Relaxed point defects in VTa2B6 (P6/mmm)

Each is one defect in a periodic cell, named by the atoms that it adds and removes. Nearby atoms may have rearranged, and its site needn't be the most stable one. Unless it was free, the lattice is the bulk crystal's, which may come from another functional.

One interstitial H atom (B36HTa12V6), relaxed in PBEsol with the lattice free:
55
Lattice="-2.6492 -4.5885 -12.8785 -0.0022 -0.0038 -19.3159 5.2986 0.0049 25.7551" pbc="T T T"
V -2.645 -4.584 -28.924
B -1.771 -3.071 -27.368
V -2.645 -4.583 -25.806
B -1.774 -3.075 -24.154
V -2.643 -4.58 -22.497
B -0.899 -4.58 -20.938
B -1.771 -3.07 -20.935
B -0.873 -1.514 -20.943
V -2.643 -4.58 -19.363
V -0.024 -0.045 -19.381
B -0.903 -4.579 -17.709
B -1.772 -3.071 -17.716
B -0.867 -1.504 -17.711
V -2.643 -4.581 -16.076
Ta 0.008 -3.052 -16.11
B -1.772 -3.072 -14.552
B -0.894 -4.588 -14.507
B 0.909 -4.582 -14.496
B -0.868 -1.506 -14.498
B 0.879 -1.506 -14.497
Ta 0.041 -3.051 -12.883
H -1.827 -3.166 -12.815
B 0.915 -4.583 -11.272
B -0.862 -1.495 -11.262
B 0.877 -1.499 -11.271
B -1.774 -3.075 -11.215
Ta 0.008 -3.05 -9.665
B -0.896 -4.579 -8.054
B 0.903 -4.582 -8.06
B 1.772 -3.068 -8.068
B -0.868 -1.506 -8.056
B 0.875 -1.504 -8.057
Ta 0.006 -3.049 -6.443
Ta 2.636 -1.49 -6.443
B -0.901 -4.578 -4.839
B 0.91 -4.579 -4.834
B 1.771 -3.069 -4.811
B -0.866 -1.502 -4.837
B 0.872 -1.499 -4.832
Ta 0.002 -3.051 -3.228
Ta 2.653 -1.518 -3.225
B 0.908 -4.576 -1.62
B 1.781 -3.066 -1.615
B 0.879 -1.509 -1.621
Ta 0.007 -3.051 -0.006
Ta 2.655 -1.52 -0.004
B 0.914 -4.575 1.606
B 1.784 -3.069 1.6
B 0.878 -1.502 1.605
B 1.755 -0.001 1.628
Ta 2.655 -1.524 3.212
B 1.784 -3.065 4.817
Ta 2.653 -1.52 6.434
B 1.787 -3.068 8.046
Ta 2.653 -1.515 9.645
